Relaxed structures from a DFT study of Zr at the Σ13 (320)[001] symmetric tilt grain boundary in fcc Cu

They can include metastable forms and reference structures, such as a clean host or a free molecule. Learned potentials proposed many of the starting structures, and made any amorphous part.

A periodic cell (Cu149Zr), relaxed in r2SCAN with the first 24 atoms held:
150
Lattice="5.3635 6.4461 0 -5.3635 6.4461 0 0 0 25.2424" pbc="T T T"
Cu -1.787 2.502 0
Cu 1.788 2.502 0
Cu -3.575 6.273 0
Cu 0 6.273 0
Cu 3.576 6.273 0
Cu 0 8.948 0
Cu -1.787 4.928 1.133
Cu 1.788 4.928 1.133
Cu 0 11.374 1.133
Cu 0 1.008 1.271
Cu -1.787 7.453 1.271
Cu 1.788 7.454 1.271
Cu 0 3.432 1.736
Cu -1.787 9.878 1.736
Cu 1.788 9.878 1.736
Cu 0 3.432 23.506
Cu -1.787 9.878 23.506
Cu 1.788 9.878 23.506
Cu 0 1.008 23.971
Cu -1.787 7.453 23.971
Cu 1.788 7.454 23.971
Cu -1.787 4.928 24.109
Cu 1.788 4.928 24.109
Cu 0 11.374 24.109
Cu -3.576 5.948 2.443
Cu 3.575 5.948 2.442
Cu 0 5.951 2.444
Cu -3.576 8.448 2.703
Cu 0 8.448 2.697
Cu 3.576 8.449 2.704
Cu -1.788 4.422 3.429
Cu 1.787 4.423 3.43
Cu -0.001 10.866 3.43
Cu 0 0.502 3.796
Cu -1.792 6.948 3.801
Cu 1.791 6.949 3.801
Cu 0 2.953 4.267
Cu -1.792 9.398 4.267
Cu 1.79 9.398 4.267
Cu -3.578 5.43 4.866
Cu 0 5.435 4.869
Cu 3.579 5.43 4.866
Cu -3.583 7.926 5.235
Cu -0.001 7.93 5.218
Cu 3.582 7.926 5.235
Cu -1.786 3.94 5.837
Cu 1.786 3.938 5.836
Cu -0.001 10.377 5.841
Cu -1.798 6.421 6.287
Cu 1.797 6.421 6.286
Cu -0.001 12.867 6.282
Cu -0.001 2.472 6.736
Cu -1.802 8.903 6.729
Cu 1.8 8.904 6.728
Cu -3.578 4.909 7.333
Cu -0.001 4.932 7.34
Cu 3.577 4.909 7.334
Cu -3.595 7.414 7.705
Cu -0.001 7.424 7.657
Cu 3.593 7.414 7.704
Cu -1.773 3.46 8.304
Cu 1.772 3.461 8.304
Cu 0 9.856 8.3
Cu -1.812 5.911 8.772
Cu 1.809 5.911 8.772
Cu -0.001 12.318 8.76
Cu -1.822 8.423 9.139
Cu 1.819 8.422 9.138
Cu -0.001 1.99 9.162
Cu -3.62 4.361 9.852
Cu 3.617 4.362 9.851
Cu -0.001 4.514 9.891
Cu -3.619 6.88 10.132
Cu 3.617 6.88 10.132
Cu -0.001 6.985 10.055
Cu -1.705 3.017 10.797
Cu 1.703 3.019 10.798
Cu -0.002 9.37 10.931
Cu -1.907 5.379 11.302
Cu 1.904 5.382 11.302
Cu -0.001 11.809 11.336
Cu 1.925 7.99 11.45
Cu -0.001 1.457 11.482
Cu -1.929 7.991 11.451
Cu 0 3.858 12.62
Cu -3.61 6.564 12.622
Cu 3.609 6.565 12.621
Zr -0.003 6.652 12.624
Cu -1.797 10.319 12.623
Cu 1.794 10.319 12.62
Cu 0.001 1.458 13.761
Cu -1.93 7.992 13.794
Cu 1.927 7.992 13.792
Cu -1.908 5.38 13.942
Cu 1.906 5.381 13.94
Cu -0.001 11.808 13.907
Cu 0 9.37 14.313
Cu -1.703 3.018 14.446
Cu 1.703 3.02 14.447
Cu -3.618 6.879 15.112
Cu 3.617 6.88 15.11
Cu 0 6.986 15.191
Cu -3.62 4.361 15.392
Cu 3.618 4.362 15.391
Cu -0.001 4.516 15.351
Cu 0 1.989 16.081
Cu -1.821 8.422 16.105
Cu 1.821 8.422 16.104
Cu -1.81 5.911 16.471
Cu 1.811 5.911 16.471
Cu -0.001 12.317 16.483
Cu -1.772 3.461 16.939
Cu 1.772 3.461 16.94
Cu -0.001 9.856 16.943
Cu -3.594 7.413 17.539
Cu 3.594 7.413 17.538
Cu 0.001 7.425 17.587
Cu -3.578 4.909 17.909
Cu 0 4.932 17.902
Cu 3.577 4.908 17.91
Cu 0 2.471 18.507
Cu -1.802 8.904 18.514
Cu 1.801 8.903 18.514
Cu -1.797 6.421 18.956
Cu 1.797 6.421 18.956
Cu 0 12.866 18.961
Cu -1.786 3.939 19.406
Cu 1.785 3.939 19.407
Cu 0 10.377 19.402
Cu -3.582 7.925 20.008
Cu 0 7.931 20.026
Cu 3.583 7.926 20.008
Cu -3.578 5.43 20.376
Cu 0 5.436 20.373
Cu 3.579 5.43 20.377
Cu 0 2.953 20.976
Cu -1.791 9.398 20.976
Cu 1.792 9.398 20.975
Cu 0 0.502 21.447
Cu -1.791 6.949 21.441
Cu 1.791 6.949 21.441
Cu -1.787 4.423 21.813
Cu 1.787 4.423 21.813
Cu 0 10.866 21.812
Cu -3.576 8.449 22.539
Cu 0 8.449 22.545
Cu 3.576 8.448 22.538
Cu -3.575 5.948 22.8
Cu 3.575 5.949 22.8
Cu 0 5.952 22.798

A periodic cell (Cu149Zr), relaxed in r2SCAN with the first 24 atoms held:
150
Lattice="5.3635 6.4461 0 -5.3635 6.4461 0 0 0 25.2424" pbc="T T T"
Cu -1.787 2.502 0
Cu 1.788 2.502 0
Cu -3.575 6.273 0
Cu 0 6.273 0
Cu 3.576 6.273 0
Cu 0 8.948 0
Cu -1.787 4.928 1.133
Cu 1.788 4.928 1.133
Cu 0 11.374 1.133
Cu 0 1.008 1.271
Cu -1.787 7.453 1.271
Cu 1.788 7.454 1.271
Cu 0 3.432 1.736
Cu -1.787 9.878 1.736
Cu 1.788 9.878 1.736
Cu 0 3.432 23.506
Cu -1.787 9.878 23.506
Cu 1.788 9.878 23.506
Cu 0 1.008 23.971
Cu -1.787 7.453 23.971
Cu 1.788 7.454 23.971
Cu -1.787 4.928 24.109
Cu 1.788 4.928 24.109
Cu 0 11.374 24.109
Cu -3.576 5.961 2.445
Cu -0.001 5.962 2.443
Cu 3.577 5.963 2.443
Cu -3.575 8.462 2.71
Cu -0.002 8.461 2.712
Cu 3.577 8.462 2.712
Cu -1.786 4.445 3.432
Cu 1.79 4.446 3.433
Cu -0.001 10.89 3.432
Cu 0.003 0.531 3.808
Cu -1.79 6.976 3.808
Cu 1.789 6.978 3.804
Cu 0.005 2.981 4.273
Cu -1.792 9.427 4.274
Cu 1.787 9.431 4.266
Cu -3.575 5.47 4.873
Cu 0.001 5.474 4.868
Cu 3.577 5.474 4.868
Cu -3.576 7.966 5.256
Cu -0.002 7.969 5.252
Cu 3.579 7.969 5.251
Cu -1.779 3.983 5.834
Cu 1.788 3.99 5.843
Cu -0.007 10.429 5.835
Cu -0.001 0.029 6.301
Cu -1.785 6.475 6.3
Cu 1.788 6.485 6.292
Cu 1.789 8.972 6.729
Cu 0.01 2.519 6.751
Cu -1.797 8.964 6.751
Cu -3.574 4.98 7.33
Cu 0.01 4.991 7.333
Cu 3.567 4.992 7.333
Cu -3.575 7.47 7.737
Cu -0.009 7.494 7.728
Cu 3.584 7.494 7.728
Cu -1.774 3.533 8.281
Cu 1.789 3.515 8.316
Cu -0.012 9.979 8.281
Cu -1.787 5.977 8.79
Cu 1.789 6.018 8.765
Cu 0.001 12.423 8.789
Cu 0.015 2.056 9.183
Cu -1.802 8.502 9.183
Cu 1.789 8.518 9.162
Cu 0.082 4.537 9.841
Cu 3.495 4.536 9.842
Cu -3.574 4.491 9.872
Cu -3.576 6.995 10.188
Cu 0.031 6.992 10.184
Cu 3.547 6.99 10.184
Cu -1.676 3.162 10.72
Cu -0.109 9.608 10.721
Cu 1.788 3.004 10.919
Cu -1.787 5.522 11.318
Cu 0.001 11.966 11.319
Cu 1.788 5.449 11.357
Cu -0.086 1.553 11.514
Cu -1.702 8 11.514
Zr 1.789 8.248 11.808
Cu -0.107 3.866 12.623
Cu -3.574 4.301 12.557
Cu -3.574 6.843 12.646
Cu -1.681 10.311 12.624
Cu -0.029 6.445 12.703
Cu 3.607 6.446 12.702
Cu -0.111 1.509 13.799
Cu 1.788 5.104 13.85
Cu -1.674 7.955 13.798
Cu -1.869 5.395 13.943
Cu 0.083 11.841 13.942
Cu 1.788 7.418 14.093
Cu -2.051 2.899 14.192
Cu 0.267 9.345 14.198
Cu 1.79 2.817 14.387
Cu -3.575 6.872 15.098
Cu -0.119 6.746 15.185
Cu 3.697 6.746 15.184
Cu -0.087 4.243 15.287
Cu -1.7 10.689 15.287
Cu -3.575 4.362 15.445
Cu 0.003 1.897 16.121
Cu -1.789 8.343 16.121
Cu 1.789 8.375 16.164
Cu 1.789 5.813 16.403
Cu -1.844 5.811 16.518
Cu 0.058 12.258 16.519
Cu -1.781 3.368 16.939
Cu 1.788 3.391 16.893
Cu -0.006 9.815 16.94
Cu -0.004 7.346 17.558
Cu 3.581 7.346 17.558
Cu -3.575 7.357 17.559
Cu 0.005 4.857 17.869
Cu 3.571 4.857 17.869
Cu -3.575 4.838 17.955
Cu 0.007 2.413 18.513
Cu -1.793 8.859 18.513
Cu 1.789 8.853 18.541
Cu 1.789 6.364 18.94
Cu -1.788 6.373 18.975
Cu 0.001 12.82 18.975
Cu -1.773 3.892 19.41
Cu 1.788 3.894 19.383
Cu -0.014 10.338 19.41
Cu -3.575 7.889 20.017
Cu -0.002 7.889 20.012
Cu 3.58 7.889 20.012
Cu -3.576 5.394 20.388
Cu 0.007 5.395 20.364
Cu 3.569 5.396 20.363
Cu 0.007 2.924 20.977
Cu -1.793 9.37 20.977
Cu 1.788 9.374 20.985
Cu -0.002 0.478 21.448
Cu -1.785 6.924 21.448
Cu 1.788 6.926 21.433
Cu -1.781 4.402 21.814
Cu 1.788 4.403 21.808
Cu -0.007 10.849 21.814
Cu -3.575 8.435 22.543
Cu 0 8.435 22.538
Cu 3.577 8.436 22.538
Cu -3.575 5.938 22.8
Cu 0.004 5.939 22.793
Cu 3.572 5.939 22.794

A slab (Cu149Zr), relaxed in r2SCAN with the first 24 atoms held:
150
Lattice="5.3635 6.4461 0 -5.3635 6.4461 0 0 0 37.28" pbc="T T F"
Cu 0.001 3.443 16.398
Cu -1.787 9.889 16.398
Cu 1.788 9.889 16.398
Cu 0.001 1.024 16.873
Cu -1.787 7.47 16.873
Cu 1.788 7.47 16.873
Cu -1.787 4.942 17.011
Cu 1.788 4.942 17.011
Cu 0.001 11.388 17.011
Cu -1.787 2.52 18.138
Cu 1.788 2.519 18.138
Cu -3.575 6.287 18.144
Cu 0.001 6.287 18.144
Cu 3.576 6.287 18.144
Cu 0.001 8.966 18.138
Cu -1.787 4.937 19.281
Cu 1.788 4.937 19.281
Cu 0.001 11.383 19.281
Cu 0.001 1.023 19.424
Cu -1.787 7.469 19.424
Cu 1.788 7.469 19.424
Cu 0.001 3.444 19.907
Cu -1.787 9.89 19.907
Cu 1.788 9.89 19.907
Cu 0.002 1.496 6.511
Cu -1.786 7.942 6.511
Cu 1.79 7.942 6.51
Cu -1.786 5.474 6.94
Cu 1.79 5.474 6.941
Cu 0.002 11.92 6.94
Cu -1.786 2.986 7.361
Cu 1.79 2.986 7.361
Cu 0.001 9.432 7.36
Cu -3.574 6.943 7.83
Cu 0.002 6.944 7.83
Cu 3.577 6.944 7.83
Cu -3.574 4.455 8.282
Cu 0.002 4.456 8.283
Cu 3.578 4.456 8.283
Cu 0.002 2.006 8.867
Cu -1.786 8.452 8.867
Cu 1.789 8.452 8.866
Cu -1.786 5.961 9.348
Cu 1.79 5.961 9.348
Cu 0.002 12.407 9.348
Cu -1.787 3.485 9.825
Cu 1.789 3.485 9.825
Cu 0.001 9.931 9.825
Cu -3.575 7.449 10.348
Cu 0.001 7.449 10.347
Cu 3.576 7.449 10.348
Cu -3.575 4.963 10.797
Cu 0.001 4.963 10.798
Cu 3.577 4.963 10.798
Cu 0.001 2.487 11.333
Cu -1.787 8.933 11.333
Cu 1.789 8.933 11.333
Cu 0.001 0.013 11.824
Cu -1.787 6.459 11.824
Cu 1.789 6.458 11.825
Cu -1.787 3.963 12.285
Cu 1.789 3.963 12.285
Cu 0.001 10.409 12.285
Cu 0.001 7.951 12.85
Cu -3.575 7.951 12.851
Cu 3.577 7.95 12.85
Cu -3.575 5.461 13.258
Cu 0.001 5.46 13.26
Cu 3.577 5.46 13.26
Cu 0.001 2.971 13.834
Cu -1.787 9.418 13.833
Cu 1.789 9.418 13.833
Cu 0.001 0.527 14.321
Cu -1.787 6.973 14.32
Cu 1.789 6.973 14.32
Cu -1.787 4.44 14.704
Cu 1.789 4.441 14.703
Cu 0.002 10.886 14.704
Cu -3.575 8.463 15.411
Cu 0 8.463 15.41
Cu 3.576 8.463 15.411
Cu -3.575 5.968 15.691
Cu 0 5.968 15.692
Cu 3.577 5.968 15.692
Cu -3.575 5.969 20.594
Cu 0.001 5.97 20.596
Cu 3.576 5.97 20.596
Cu -3.575 8.463 20.88
Cu 0 8.464 20.881
Cu 3.577 8.464 20.882
Cu -1.786 4.442 21.593
Cu 1.789 4.441 21.592
Cu 0 10.888 21.592
Cu 0.002 0.527 21.975
Cu -1.788 6.974 21.975
Cu 1.789 6.974 21.975
Cu 0.003 2.974 22.46
Cu -1.789 9.42 22.46
Cu 1.789 9.42 22.459
Cu -3.574 5.464 23.022
Cu 0.004 5.463 23.026
Cu 3.575 5.462 23.026
Cu -3.574 7.954 23.441
Cu -0.001 7.953 23.439
Cu 3.58 7.953 23.438
Cu -1.785 3.964 24.012
Cu 1.789 3.966 24.02
Cu 0 10.411 24.012
Cu -0.001 0.009 24.47
Cu -1.784 6.455 24.47
Cu 1.789 6.462 24.47
Cu 0.002 2.487 24.961
Cu -1.787 8.934 24.96
Cu 1.789 8.933 24.955
Cu -3.573 4.961 25.484
Cu 0.003 4.966 25.489
Cu 3.575 4.966 25.489
Cu -3.574 7.444 25.928
Cu 0.001 7.453 25.939
Cu 3.578 7.453 25.939
Cu -1.785 3.485 26.474
Cu 1.79 3.472 26.494
Cu 0 9.932 26.474
Cu -1.793 5.959 26.961
Cu 1.79 5.956 26.961
Cu 0.01 12.405 26.961
Cu 0.012 1.999 27.434
Cu -1.796 8.445 27.434
Cu 1.79 8.462 27.424
Cu -3.574 4.479 28.003
Cu 0.004 4.472 27.955
Cu 3.577 4.473 27.954
Cu -3.573 6.985 28.407
Cu 0.006 6.97 28.391
Cu 3.574 6.971 28.391
Cu -1.797 2.981 28.972
Cu 1.791 2.959 29.047
Cu 0.014 9.426 28.971
Cu 1.79 5.412 29.468
Cu -1.787 5.502 29.492
Cu 0.004 11.948 29.491
Cu -0.056 1.538 29.922
Cu 1.79 7.883 29.885
Cu -1.727 7.984 29.923
Cu -0.06 3.998 30.371
Cu -1.721 10.445 30.371
Zr 1.789 10.392 30.698
Cu 0.027 6.474 30.783
Cu 3.554 6.474 30.782
Cu -3.573 6.645 30.786

A slab (Cu149Zr), relaxed in r2SCAN with the first 24 atoms held:
150
Lattice="5.3635 6.4461 0 -5.3635 6.4461 0 0 0 37.28" pbc="T T F"
Cu 0.001 3.443 16.398
Cu -1.787 9.889 16.398
Cu 1.788 9.889 16.398
Cu 0.001 1.024 16.873
Cu -1.787 7.47 16.873
Cu 1.788 7.47 16.873
Cu -1.787 4.942 17.011
Cu 1.788 4.942 17.011
Cu 0.001 11.388 17.011
Cu -1.787 2.52 18.138
Cu 1.788 2.519 18.138
Cu -3.575 6.287 18.144
Cu 0.001 6.287 18.144
Cu 3.576 6.287 18.144
Cu 0.001 8.966 18.138
Cu -1.787 4.937 19.281
Cu 1.788 4.937 19.281
Cu 0.001 11.383 19.281
Cu 0.001 1.023 19.424
Cu -1.787 7.469 19.424
Cu 1.788 7.469 19.424
Cu 0.001 3.444 19.907
Cu -1.787 9.89 19.907
Cu 1.788 9.89 19.907
Cu -1.921 7.766 6.377
Cu 1.924 7.766 6.377
Cu 0.001 1.692 6.517
Cu -1.837 5.413 6.931
Cu 1.84 5.413 6.93
Cu 0.001 12.161 6.946
Zr 0.002 9.502 6.971
Cu -1.909 2.989 7.332
Cu 1.912 2.99 7.331
Cu 0.001 6.881 7.71
Cu -3.579 6.99 7.891
Cu 3.582 6.99 7.89
Cu 0.002 4.403 8.225
Cu -3.598 4.532 8.322
Cu 3.601 4.532 8.321
Cu -1.734 8.446 8.825
Cu 1.737 8.447 8.826
Cu 0.001 2.022 8.885
Cu -1.757 5.97 9.342
Cu 1.759 5.97 9.342
Cu 0.001 12.437 9.411
Cu -1.807 3.485 9.805
Cu 1.809 3.485 9.804
Cu 0 9.94 9.787
Cu 0.001 7.452 10.321
Cu -3.556 7.46 10.363
Cu 3.558 7.46 10.363
Cu 0.001 4.939 10.774
Cu -3.569 4.975 10.815
Cu 3.571 4.975 10.814
Cu 0.001 2.482 11.332
Cu -1.775 8.944 11.327
Cu 1.777 8.944 11.327
Cu -1.77 6.456 11.82
Cu 1.772 6.456 11.819
Cu 0.001 0.02 11.857
Cu -1.785 3.959 12.277
Cu 1.787 3.959 12.277
Cu 0.001 10.418 12.287
Cu -3.561 7.952 12.847
Cu 0 7.952 12.836
Cu 3.564 7.952 12.847
Cu -3.565 5.462 13.266
Cu 0.001 5.456 13.258
Cu 3.567 5.462 13.266
Cu 0.001 2.968 13.831
Cu -1.782 9.421 13.836
Cu 1.784 9.421 13.836
Cu 0 0.532 14.325
Cu -1.783 6.973 14.321
Cu 1.784 6.973 14.322
Cu -1.783 4.438 14.702
Cu 1.786 4.438 14.702
Cu 0.001 10.892 14.706
Cu -3.574 8.464 15.407
Cu 0 8.463 15.403
Cu 3.575 8.464 15.407
Cu -3.574 5.968 15.691
Cu 0.001 5.966 15.691
Cu 3.574 5.968 15.692
Cu -3.575 5.969 20.595
Cu 0 5.969 20.596
Cu 3.576 5.969 20.595
Cu -3.575 8.464 20.884
Cu 0 8.464 20.883
Cu 3.576 8.464 20.884
Cu -1.786 4.443 21.593
Cu 1.789 4.443 21.593
Cu 0.001 10.889 21.593
Cu 0.001 0.528 21.973
Cu -1.787 6.974 21.973
Cu 1.789 6.974 21.972
Cu 0.001 2.973 22.459
Cu -1.786 9.42 22.46
Cu 1.789 9.42 22.46
Cu -3.574 5.464 23.027
Cu 0.002 5.464 23.028
Cu 3.577 5.464 23.027
Cu -3.574 7.953 23.444
Cu 0.002 7.953 23.444
Cu 3.577 7.953 23.444
Cu -1.786 3.966 24.016
Cu 1.789 3.966 24.016
Cu 0.001 10.412 24.017
Cu 0.001 0.015 24.47
Cu -1.786 6.462 24.47
Cu 1.79 6.462 24.47
Cu 0.002 2.488 24.96
Cu -1.786 8.934 24.96
Cu 1.789 8.934 24.959
Cu -3.574 4.966 25.486
Cu 0.001 4.966 25.487
Cu 3.577 4.967 25.486
Cu -3.574 7.455 25.946
Cu 0.002 7.455 25.947
Cu 3.577 7.455 25.946
Cu -1.786 3.479 26.483
Cu 1.789 3.479 26.483
Cu 0.002 9.925 26.483
Cu -1.786 5.964 26.954
Cu 1.79 5.964 26.954
Cu 0.002 12.41 26.954
Cu 0.002 2.005 27.443
Cu -1.786 8.452 27.442
Cu 1.79 8.451 27.442
Cu -3.573 4.476 27.95
Cu 0.002 4.476 27.951
Cu 3.578 4.476 27.95
Cu -3.573 6.974 28.417
Cu 0.002 6.973 28.417
Cu 3.578 6.973 28.417
Cu -1.785 2.977 29
Cu 1.791 2.977 29
Cu 0.003 9.423 29
Cu -1.785 5.463 29.465
Cu 1.79 5.463 29.465
Cu 0.003 11.909 29.465
Cu 0.003 1.51 29.916
Cu -1.785 7.956 29.916
Cu 1.79 7.956 29.916
Cu 0.003 3.992 30.353
Cu -1.784 10.438 30.353
Cu 1.791 10.438 30.353
Cu -3.573 6.471 30.774
Cu 0.002 6.471 30.773
Cu 3.579 6.471 30.773

A slab (Cu149Zr), relaxed in r2SCAN with the first 24 atoms held:
150
Lattice="5.3635 6.4461 0 -5.3635 6.4461 0 0 0 37.28" pbc="T T F"
Cu 0.001 3.443 16.398
Cu -1.787 9.889 16.398
Cu 1.788 9.889 16.398
Cu 0.001 1.024 16.873
Cu -1.787 7.47 16.873
Cu 1.788 7.47 16.873
Cu -1.787 4.942 17.011
Cu 1.788 4.942 17.011
Cu 0.001 11.388 17.011
Cu -1.787 2.52 18.138
Cu 1.788 2.519 18.138
Cu -3.575 6.287 18.144
Cu 0.001 6.287 18.144
Cu 3.576 6.287 18.144
Cu 0.001 8.966 18.138
Cu -1.787 4.937 19.281
Cu 1.788 4.937 19.281
Cu 0.001 11.383 19.281
Cu 0.001 1.023 19.424
Cu -1.787 7.469 19.424
Cu 1.788 7.469 19.424
Cu 0.001 3.444 19.907
Cu -1.787 9.89 19.907
Cu 1.788 9.89 19.907
Cu -1.687 8.158 6.412
Cu 1.689 8.157 6.411
Cu 0.001 1.383 6.498
Cu 0.001 11.866 6.614
Cu -1.593 5.581 6.808
Cu 1.595 5.581 6.808
Cu -1.663 3.017 7.24
Cu 1.664 3.017 7.24
Cu 0.002 9.576 7.43
Cu -3.415 6.998 7.631
Cu 3.417 6.998 7.632
Cu 0.001 7.094 7.837
Cu -3.415 4.47 8.033
Cu 3.418 4.468 8.032
Cu 0.001 4.561 8.298
Cu 0.002 2.121 8.829
Cu -1.821 8.517 8.828
Cu 1.823 8.519 8.828
Zr -0.001 12.393 9.106
Cu -1.81 6.003 9.302
Cu 1.813 6.002 9.301
Cu -1.786 3.528 9.789
Cu 1.787 3.529 9.788
Cu -0.001 9.867 9.863
Cu 0.001 7.43 10.331
Cu -3.539 7.503 10.336
Cu 3.54 7.503 10.337
Cu -3.533 4.948 10.797
Cu 3.534 4.948 10.799
Cu 0.001 4.972 10.789
Cu 0.001 2.478 11.307
Cu -1.783 8.946 11.345
Cu 1.783 8.947 11.344
Cu 0.001 0.015 11.827
Cu -1.786 6.463 11.816
Cu 1.787 6.463 11.817
Cu -1.762 3.953 12.289
Cu 1.763 3.953 12.289
Cu 0.001 10.437 12.282
Cu -3.577 7.953 12.847
Cu 0.001 7.954 12.837
Cu 3.578 7.953 12.847
Cu -3.564 5.465 13.261
Cu 0.001 5.462 13.256
Cu 3.565 5.465 13.261
Cu 0.001 2.963 13.842
Cu -1.785 9.422 13.831
Cu 1.787 9.422 13.832
Cu 0.001 0.527 14.33
Cu -1.785 6.977 14.317
Cu 1.785 6.977 14.318
Cu -1.785 4.441 14.702
Cu 1.787 4.441 14.703
Cu 0 10.889 14.698
Cu -3.572 8.461 15.408
Cu 0 8.467 15.405
Cu 3.572 8.462 15.409
Cu -3.574 5.966 15.69
Cu 0 5.969 15.69
Cu 3.575 5.966 15.69
Cu -3.575 5.969 20.595
Cu 0 5.969 20.596
Cu 3.576 5.968 20.594
Cu -3.575 8.463 20.884
Cu 0 8.464 20.885
Cu 3.576 8.463 20.884
Cu -1.786 4.442 21.593
Cu 1.788 4.443 21.593
Cu 0.001 10.89 21.595
Cu 0.001 0.528 21.974
Cu -1.787 6.974 21.973
Cu 1.789 6.974 21.973
Cu 0.002 2.973 22.46
Cu -1.787 9.42 22.46
Cu 1.789 9.42 22.46
Cu -3.574 5.464 23.027
Cu 0.002 5.464 23.029
Cu 3.577 5.465 23.027
Cu -3.574 7.954 23.445
Cu 0.002 7.953 23.445
Cu 3.578 7.954 23.445
Cu -1.786 3.967 24.017
Cu 1.789 3.967 24.017
Cu 0.001 10.413 24.017
Cu 0.001 0.016 24.471
Cu -1.787 6.463 24.47
Cu 1.789 6.463 24.47
Cu 0.001 2.489 24.961
Cu -1.787 8.936 24.96
Cu 1.789 8.935 24.96
Cu -3.574 4.968 25.487
Cu 0.001 4.968 25.488
Cu 3.577 4.968 25.487
Cu -3.574 7.456 25.947
Cu 0.002 7.457 25.947
Cu 3.577 7.456 25.947
Cu -1.786 3.48 26.484
Cu 1.79 3.481 26.484
Cu 0.002 9.927 26.484
Cu -1.786 5.965 26.955
Cu 1.79 5.965 26.955
Cu 0.002 12.412 26.955
Cu 0.002 2.007 27.444
Cu -1.786 8.453 27.443
Cu 1.79 8.453 27.443
Cu -3.574 4.478 27.951
Cu 0.002 4.478 27.952
Cu 3.578 4.478 27.951
Cu -3.573 6.975 28.418
Cu 0.002 6.975 28.418
Cu 3.578 6.975 28.418
Cu -1.785 2.979 29.001
Cu 1.791 2.979 29.001
Cu 0.003 9.425 29.001
Cu -1.785 5.464 29.466
Cu 1.791 5.465 29.466
Cu 0.003 11.911 29.466
Cu 0.003 1.512 29.918
Cu -1.785 7.958 29.918
Cu 1.79 7.958 29.917
Cu 0.003 3.994 30.355
Cu -1.785 10.44 30.355
Cu 1.79 10.44 30.355
Cu -3.573 6.473 30.775
Cu 0.002 6.473 30.774
Cu 3.579 6.473 30.775

A slab (Cu149Zr), relaxed in r2SCAN with the first 24 atoms held:
150
Lattice="5.3635 6.4461 0 -5.3635 6.4461 0 0 0 37.28" pbc="T T F"
Cu 0.001 3.443 16.398
Cu -1.787 9.889 16.398
Cu 1.788 9.889 16.398
Cu 0.001 1.024 16.873
Cu -1.787 7.47 16.873
Cu 1.788 7.47 16.873
Cu -1.787 4.942 17.011
Cu 1.788 4.942 17.011
Cu 0.001 11.388 17.011
Cu -1.787 2.52 18.138
Cu 1.788 2.519 18.138
Cu -3.575 6.287 18.144
Cu 0.001 6.287 18.144
Cu 3.576 6.287 18.144
Cu 0.001 8.966 18.138
Cu -1.787 4.937 19.281
Cu 1.788 4.937 19.281
Cu 0.001 11.383 19.281
Cu 0.001 1.023 19.424
Cu -1.787 7.469 19.424
Cu 1.788 7.469 19.424
Cu 0.001 3.444 19.907
Cu -1.787 9.89 19.907
Cu 1.788 9.89 19.907
Cu 0.002 1.498 6.508
Cu -1.785 7.944 6.509
Cu 1.79 7.944 6.509
Cu -1.785 5.476 6.939
Cu 1.79 5.476 6.938
Cu 0.002 11.922 6.938
Cu -1.786 2.988 7.359
Cu 1.789 2.988 7.359
Cu 0.002 9.434 7.359
Cu -3.574 6.946 7.828
Cu 0.002 6.946 7.83
Cu 3.578 6.946 7.828
Cu -3.573 4.458 8.282
Cu 0.002 4.458 8.282
Cu 3.577 4.458 8.282
Cu 0.002 2.007 8.865
Cu -1.786 8.453 8.865
Cu 1.79 8.453 8.865
Cu -1.786 5.963 9.347
Cu 1.79 5.963 9.347
Cu 0.002 12.409 9.346
Cu -1.786 3.486 9.824
Cu 1.789 3.486 9.824
Cu 0.002 9.932 9.824
Cu -3.575 7.451 10.346
Cu 0.001 7.451 10.347
Cu 3.577 7.45 10.346
Cu -3.575 4.964 10.797
Cu 0.001 4.965 10.797
Cu 3.577 4.964 10.797
Cu 0.001 2.488 11.332
Cu -1.787 8.934 11.332
Cu 1.789 8.934 11.332
Cu 0.001 0.014 11.824
Cu -1.787 6.46 11.824
Cu 1.789 6.46 11.824
Cu -1.787 3.964 12.284
Cu 1.789 3.964 12.284
Cu 0.001 10.41 12.285
Cu -3.575 7.952 12.849
Cu 0.001 7.951 12.85
Cu 3.577 7.952 12.849
Cu -3.575 5.461 13.259
Cu 0.001 5.462 13.259
Cu 3.577 5.461 13.259
Cu 0.001 2.972 13.833
Cu -1.787 9.418 13.832
Cu 1.79 9.418 13.833
Cu 0.001 0.526 14.32
Cu -1.787 6.973 14.32
Cu 1.79 6.973 14.32
Cu -1.786 4.44 14.703
Cu 1.789 4.44 14.703
Cu 0.002 10.886 14.704
Cu -3.575 8.463 15.41
Cu 0.001 8.463 15.409
Cu 3.577 8.463 15.411
Cu -3.575 5.967 15.692
Cu 0.001 5.968 15.691
Cu 3.577 5.967 15.692
Cu -3.577 5.97 20.596
Cu 0.001 5.968 20.598
Cu 3.578 5.97 20.595
Cu -3.578 8.463 20.88
Cu 0 8.467 20.871
Cu 3.579 8.462 20.88
Cu -1.789 4.444 21.595
Cu 1.79 4.444 21.594
Cu 0.001 10.885 21.594
Cu 0.001 0.528 21.977
Cu -1.79 6.972 21.974
Cu 1.792 6.971 21.974
Cu 0.001 2.979 22.46
Cu -1.795 9.416 22.457
Cu 1.797 9.416 22.456
Cu -3.579 5.461 23.026
Cu 0.001 5.465 23.038
Cu 3.581 5.461 23.026
Cu -3.581 7.957 23.444
Cu 0.002 7.957 23.413
Cu 3.583 7.957 23.444
Cu -1.782 3.971 24.021
Cu 1.785 3.971 24.021
Cu 0.001 10.393 24.007
Cu 0.001 0.013 24.477
Cu -1.805 6.466 24.465
Cu 1.806 6.466 24.465
Cu 0.001 2.494 24.967
Cu -1.793 8.938 24.957
Cu 1.795 8.938 24.956
Cu -3.607 4.95 25.479
Cu 0.001 4.999 25.507
Cu 3.609 4.95 25.479
Cu 0.001 7.465 25.897
Cu -3.586 7.462 25.954
Cu 3.588 7.461 25.954
Cu -1.772 3.498 26.481
Cu 1.773 3.499 26.481
Cu 0.001 9.913 26.518
Cu -1.85 5.949 26.941
Cu 1.853 5.948 26.942
Cu 0.002 12.415 26.971
Cu -1.834 8.512 27.436
Cu 1.836 8.512 27.436
Cu 0.001 1.98 27.458
Cu 0 4.396 27.956
Cu -3.576 4.517 27.995
Cu 3.579 4.516 27.994
Cu -3.538 7.029 28.473
Cu 3.541 7.029 28.473
Zr 0.001 6.948 28.564
Cu 0.003 9.515 29.049
Cu -1.829 3.044 29.06
Cu 1.832 3.045 29.061
Cu 0.002 12.011 29.451
Cu -1.904 5.472 29.667
Cu 1.907 5.473 29.666
Cu 0.001 1.64 29.935
Cu -1.854 8.038 30.129
Cu 1.857 8.038 30.129
Cu 0.002 4.114 30.365
Cu -1.668 10.489 30.473
Cu 1.672 10.49 30.474
Cu -3.705 6.553 30.869
Cu 3.708 6.552 30.869
Cu 0.001 6.54 31.048
